Relaxed surfaces of RuGa2Ni2Zn (P4/mmm)

Miller indices refer to the conventional cell with roughly a = 2.9 Å, c = 8.6 Å. A slab's termination, or an adsorbate's site, needn't be the most stable one. Unless it was free, the lattice is the bulk crystal's, which may come from another functional.

A (110) slab with H added as an adsorbate (Ga16HNi16Ru8Zn8), relaxed in RPBE with the first 24 atoms held:
49
Lattice="-8.5845 0 0 -4.2923 -8.578 0 0 0 20.8584" pbc="T T F"
Ga -10.731 -7.086 5.801
Ga -6.438 -7.086 5.801
Ga -6.438 -1.492 5.801
Ga -2.146 -1.492 5.801
Zn -6.438 -4.289 5.893
Zn -2.146 -4.289 5.893
Ru -4.292 0 6.01
Ru 0 0 6.01
Ni -8.585 -5.699 6.127
Ni -4.292 -5.699 6.127
Ni -8.585 -2.879 6.127
Ni -4.292 -2.879 6.127
Ga -8.585 -7.109 8.132
Ga -4.292 -7.109 8.132
Ni -10.731 -5.691 8.098
Ni -6.438 -5.691 8.098
Ni -6.438 -2.887 8.098
Ni -2.146 -2.887 8.098
Ga -8.585 -1.469 8.132
Ga -4.292 -1.469 8.132
Ru -6.438 0 8.1
Ru -2.146 0 8.1
Zn -8.585 -4.289 8.164
Zn -4.292 -4.289 8.164
Ga -10.728 -7.116 10.227
Ga -6.436 -7.088 10.228
Zn -10.727 -4.289 10.194
Zn -6.435 -4.289 10.197
Ga -6.436 -1.49 10.228
Ga -2.144 -1.462 10.227
Ru -8.583 0 10.249
Ru -4.291 0 10.249
Ni -8.582 -5.686 10.264
Ni -4.286 -5.686 10.262
Ni -8.582 -2.892 10.264
Ni -4.286 -2.892 10.262
Ni -10.738 -5.711 12.234
Ni -2.154 -2.867 12.234
Ru -6.442 -8.536 12.336
Ni -6.446 -5.669 12.303
Ni -6.446 -2.909 12.303
Ru -6.442 -0.042 12.336
Zn -8.643 -4.289 12.46
Zn -4.247 -4.289 12.461
Ga -8.608 -7.092 12.554
Ga -4.279 -7.093 12.551
Ga -8.608 -1.486 12.554
Ga -4.279 -1.485 12.551
H -6.365 -4.289 13.231

A (110) slab with H added as an adsorbate (Ga16HNi16Ru8Zn8), relaxed in RPBE with the first 24 atoms held:
49
Lattice="-8.5845 0 0 -4.2923 -8.578 0 0 0 20.8584" pbc="T T F"
Ga -10.731 -7.086 5.801
Ga -6.438 -7.086 5.801
Ga -6.438 -1.492 5.801
Ga -2.146 -1.492 5.801
Zn -6.438 -4.289 5.893
Zn -2.146 -4.289 5.893
Ru -4.292 0 6.01
Ru 0 0 6.01
Ni -8.585 -5.699 6.127
Ni -4.292 -5.699 6.127
Ni -8.585 -2.879 6.127
Ni -4.292 -2.879 6.127
Ga -8.585 -7.109 8.132
Ga -4.292 -7.109 8.132
Ni -10.731 -5.691 8.098
Ni -6.438 -5.691 8.098
Ni -6.438 -2.887 8.098
Ni -2.146 -2.887 8.098
Ga -8.585 -1.469 8.132
Ga -4.292 -1.469 8.132
Ru -6.438 0 8.1
Ru -2.146 0 8.1
Zn -8.585 -4.289 8.164
Zn -4.292 -4.289 8.164
Ga -10.731 -7.087 10.209
Ga -6.438 -7.11 10.219
Zn -6.438 -4.298 10.194
Zn -2.146 -4.28 10.194
Ga -6.438 -1.491 10.209
Ga -2.146 -1.468 10.219
Ni -8.586 -5.69 10.271
Ni -4.291 -5.69 10.271
Ni -8.583 -2.888 10.271
Ni -4.293 -2.888 10.271
Ru -8.568 0 10.272
Ru -4.309 0 10.272
Ni -10.731 -5.684 12.224
Ni -6.438 -5.718 12.239
Ni -6.438 -2.894 12.224
Ni -2.146 -2.86 12.239
Ru -2.146 0 12.328
Ru -6.438 0 12.361
Zn -8.585 -4.289 12.471
Zn -4.292 -4.289 12.471
Ga -8.592 -7.098 12.584
Ga -4.284 -7.098 12.584
Ga -8.577 -1.479 12.584
Ga -4.3 -1.479 12.584
H -6.438 0 13.981

A (110) slab with CH3 added as an adsorbate (CGa16H3Ni16Ru8Zn8), relaxed in RPBE with the first 24 atoms held:
52
Lattice="-8.5845 0 0 -4.2923 -8.578 0 0 0 20.8584" pbc="T T F"
Ga -10.731 -7.086 5.801
Ga -6.438 -7.086 5.801
Ga -6.438 -1.492 5.801
Ga -2.146 -1.492 5.801
Zn -6.438 -4.289 5.893
Zn -2.146 -4.289 5.893
Ru -4.292 0 6.01
Ru 0 0 6.01
Ni -8.585 -5.699 6.127
Ni -4.292 -5.699 6.127
Ni -8.585 -2.879 6.127
Ni -4.292 -2.879 6.127
Ga -8.585 -7.109 8.132
Ga -4.292 -7.109 8.132
Ni -10.731 -5.691 8.098
Ni -6.438 -5.691 8.098
Ni -6.438 -2.887 8.098
Ni -2.146 -2.887 8.098
Ga -8.585 -1.469 8.132
Ga -4.292 -1.469 8.132
Ru -6.438 0 8.1
Ru -2.146 0 8.1
Zn -8.585 -4.289 8.164
Zn -4.292 -4.289 8.164
Ga -10.73 -7.112 10.241
Ga -6.438 -7.107 10.212
Zn -6.438 -4.294 10.182
Zn -2.145 -4.285 10.183
Ga -6.438 -1.467 10.241
Ga -2.146 -1.472 10.211
Ni -8.588 -5.691 10.264
Ni -4.287 -5.691 10.263
Ni -8.579 -2.889 10.263
Ni -4.296 -2.888 10.264
Ru -8.569 0 10.277
Ru -4.308 0 10.276
Ni -10.727 -5.681 12.221
Ni -6.435 -5.702 12.223
Ni -6.435 -2.901 12.22
Ni -2.143 -2.877 12.223
Ru -2.144 -0.001 12.322
Ga -8.578 -7.078 12.54
Ga -4.295 -7.074 12.542
Zn -8.582 -4.291 12.471
Zn -4.288 -4.29 12.471
Ga -8.587 -1.508 12.538
Ga -4.285 -1.503 12.536
Ru -6.441 -0.002 12.479
C -10.772 -8.574 14.673
H -10.336 -7.639 15.046
H -7.509 -0.074 15.047
H -5.907 -0.848 15.059

A (110) slab with CH3 added as an adsorbate (CGa16H3Ni16Ru8Zn8), relaxed in RPBE with the first 24 atoms held:
52
Lattice="-8.5845 0 0 -4.2923 -8.578 0 0 0 20.8584" pbc="T T F"
Ga -10.731 -7.086 5.801
Ga -6.438 -7.086 5.801
Ga -6.438 -1.492 5.801
Ga -2.146 -1.492 5.801
Zn -6.438 -4.289 5.893
Zn -2.146 -4.289 5.893
Ru -4.292 0 6.01
Ru 0 0 6.01
Ni -8.585 -5.699 6.127
Ni -4.292 -5.699 6.127
Ni -8.585 -2.879 6.127
Ni -4.292 -2.879 6.127
Ga -8.585 -7.109 8.132
Ga -4.292 -7.109 8.132
Ni -10.731 -5.691 8.098
Ni -6.438 -5.691 8.098
Ni -6.438 -2.887 8.098
Ni -2.146 -2.887 8.098
Ga -8.585 -1.469 8.132
Ga -4.292 -1.469 8.132
Ru -6.438 0 8.1
Ru -2.146 0 8.1
Zn -8.585 -4.289 8.164
Zn -4.292 -4.289 8.164
Ru -8.583 -8.576 10.245
Ga -6.43 -7.121 10.219
Ni -8.564 -5.692 10.245
Zn -10.714 -4.289 10.22
Zn -6.421 -4.289 10.195
Ni -8.564 -2.886 10.245
Ga -6.43 -1.457 10.219
Ru -8.583 -0.001 10.245
Ga -10.722 -7.072 10.256
Ni -4.271 -5.694 10.254
Ni -4.271 -2.884 10.254
Ga -2.138 -1.506 10.256
Ni -6.507 -5.737 12.228
Ni -6.507 -2.841 12.228
Ru -10.767 -8.541 12.334
Ru -2.182 -0.037 12.334
Ni -10.804 -5.603 12.374
Zn -8.563 -4.289 12.397
Zn -4.467 -4.289 12.396
Ni -2.219 -2.975 12.374
Ga -8.619 -7.101 12.521
Ga -4.354 -7.092 12.534
Ga -8.619 -1.477 12.521
Ga -4.354 -1.485 12.534
C -10.425 -4.289 14.092
H -10.962 -5.175 14.483
H -2.377 -3.403 14.483
H -9.432 -4.289 14.572
